Relaxed surfaces of Ti4SnSe8 (P-3m1)

Miller indices refer to the conventional cell with roughly a = 7.2 Å, c = 6.8 Å. A slab's termination, or an adsorbate's site, needn't be the most stable one. Unless it was free, the lattice is the bulk crystal's, which may come from another functional.

A (0001) slab with H added as an adsorbate (1 H, 32 Se, 4 Sn and 16 Ti atoms), relaxed in RPBE with the first 27 atoms held:
53
Lattice="7.2535 0 0 0 12.5634 0 0 0 29.7136" pbc="T T F"
Sn 0 0.004 6.607
Se 1.875 1.061 8.297
Se 5.378 1.061 8.297
Se 3.627 4.208 8.308
Se 1.82 7.308 8.282
Se 5.433 7.308 8.282
Se 0 10.367 8.255
Se 3.627 10.409 8.308
Se 0 4.208 8.371
Ti 3.627 6.305 9.819
Ti 0 6.385 9.837
Ti 1.841 3.235 9.879
Ti 5.413 3.235 9.879
Ti 1.842 9.345 9.852
Ti 5.412 9.345 9.852
Ti 3.627 12.411 9.87
Ti 0 12.528 9.85
Se 3.627 2.048 11.307
Se 0 2.078 11.381
Se 1.803 5.253 11.43
Se 5.451 5.253 11.43
Se 0 8.387 11.4
Se 3.627 8.363 11.442
Se 1.804 11.471 11.411
Se 5.449 11.471 11.411
Sn 0 0.049 13.601
Sn 3.627 6.232 13.613
Se 1.85 1.018 15.784
Se 5.463 1.027 15.788
Se 0.053 4.181 15.807
Se 3.649 4.162 15.8
Se 1.84 7.324 15.803
Se 5.449 7.345 15.788
Se 3.643 10.442 15.818
Se 0.01 10.464 15.776
Ti 5.543 3.146 17.326
Ti 7.23 6.277 17.306
Ti 1.801 9.47 17.346
Ti 1.836 3.047 17.354
Ti 3.667 6.249 17.364
Ti 5.477 9.477 17.359
Ti 3.642 12.478 17.369
Ti 0.011 12.562 17.389
Se 3.671 2.07 18.821
Se 0.016 8.374 18.828
Se 0.027 2.08 18.901
Se 1.812 5.22 18.909
Se 5.485 5.214 18.868
Se 3.631 8.387 18.92
Se 1.83 11.507 18.906
Se 5.467 11.516 18.915
Sn 3.058 6.6 21.039
H 1.504 7.498 21.246

A (0001) slab with H added as an adsorbate (1 H, 32 Se, 4 Sn and 16 Ti atoms), relaxed in RPBE with the first 27 atoms held:
53
Lattice="7.2535 0 0 0 12.5634 0 0 0 29.7136" pbc="T T F"
Sn 0 0.004 6.607
Se 1.875 1.061 8.297
Se 5.378 1.061 8.297
Se 3.627 4.208 8.308
Se 1.82 7.308 8.282
Se 5.433 7.308 8.282
Se 0 10.367 8.255
Se 3.627 10.409 8.308
Se 0 4.208 8.371
Ti 3.627 6.305 9.819
Ti 0 6.385 9.837
Ti 1.841 3.235 9.879
Ti 5.413 3.235 9.879
Ti 1.842 9.345 9.852
Ti 5.412 9.345 9.852
Ti 3.627 12.411 9.87
Ti 0 12.528 9.85
Se 3.627 2.048 11.307
Se 0 2.078 11.381
Se 1.803 5.253 11.43
Se 5.451 5.253 11.43
Se 0 8.387 11.4
Se 3.627 8.363 11.442
Se 1.804 11.471 11.411
Se 5.449 11.471 11.411
Sn 0 0.049 13.601
Sn 3.627 6.232 13.613
Se 0 4.239 15.621
Se 3.627 10.275 15.702
Se 0 10.399 15.725
Se 1.844 1.005 15.793
Se 5.41 1.005 15.793
Se 3.627 4.172 15.781
Se 1.814 7.283 15.751
Se 5.439 7.283 15.751
Ti 1.628 3.261 17.242
Ti 5.625 3.261 17.242
Ti 0 6.305 17.302
Ti 3.627 6.253 17.336
Ti 1.725 9.324 17.306
Ti 5.528 9.324 17.306
Ti 3.627 12.127 17.259
Ti 0 12.549 17.297
Se 3.627 1.996 18.476
Se 0 2.071 18.822
Se 1.797 11.451 18.838
Se 5.456 11.451 18.838
Se 1.744 5.183 18.931
Se 5.51 5.183 18.931
Se 0 8.352 18.904
Se 3.627 8.422 18.911
H 3.627 2.024 19.965
Sn 3.627 6.311 20.598

A (0001) slab (32 Se, 4 Sn and 16 Ti atoms), relaxed in RPBE with the first 27 atoms held:
52
Lattice="7.2535 0 0 0 12.5634 0 0 0 29.7136" pbc="T T F"
Sn 0 0.004 6.607
Se 1.875 1.061 8.297
Se 5.378 1.061 8.297
Se 3.627 4.208 8.308
Se 1.82 7.308 8.282
Se 5.433 7.308 8.282
Se 0 10.367 8.255
Se 3.627 10.409 8.308
Se 0 4.208 8.371
Ti 3.627 6.305 9.819
Ti 0 6.385 9.837
Ti 1.841 3.235 9.879
Ti 5.413 3.235 9.879
Ti 1.842 9.345 9.852
Ti 5.412 9.345 9.852
Ti 3.627 12.411 9.87
Ti 0 12.528 9.85
Se 3.627 2.048 11.307
Se 0 2.078 11.381
Se 1.803 5.253 11.43
Se 5.451 5.253 11.43
Se 0 8.387 11.4
Se 3.627 8.363 11.442
Se 1.804 11.471 11.411
Se 5.449 11.471 11.411
Sn 0 0.049 13.601
Sn 3.627 6.232 13.613
Se 1.831 1.024 15.78
Se 5.436 1.025 15.785
Se 3.632 4.207 15.841
Se 1.825 7.378 15.805
Se 5.434 7.377 15.806
Se 0.005 10.481 15.775
Se 3.632 10.457 15.815
Se 0.006 4.237 15.924
Ti 1.801 3.025 17.336
Ti 5.483 3.035 17.336
Ti 3.63 6.326 17.365
Ti 0.003 6.453 17.351
Ti 1.79 9.504 17.366
Ti 5.469 9.507 17.366
Ti 0.006 12.531 17.398
Ti 3.629 12.454 17.38
Se 3.634 2.074 18.848
Se 0.008 2.074 18.907
Se 1.757 5.223 18.913
Se 5.506 5.224 18.916
Se 0.005 8.444 18.914
Se 1.812 11.54 18.939
Se 5.453 11.543 18.938
Se 3.631 8.485 18.966
Sn 3.628 6.275 20.607
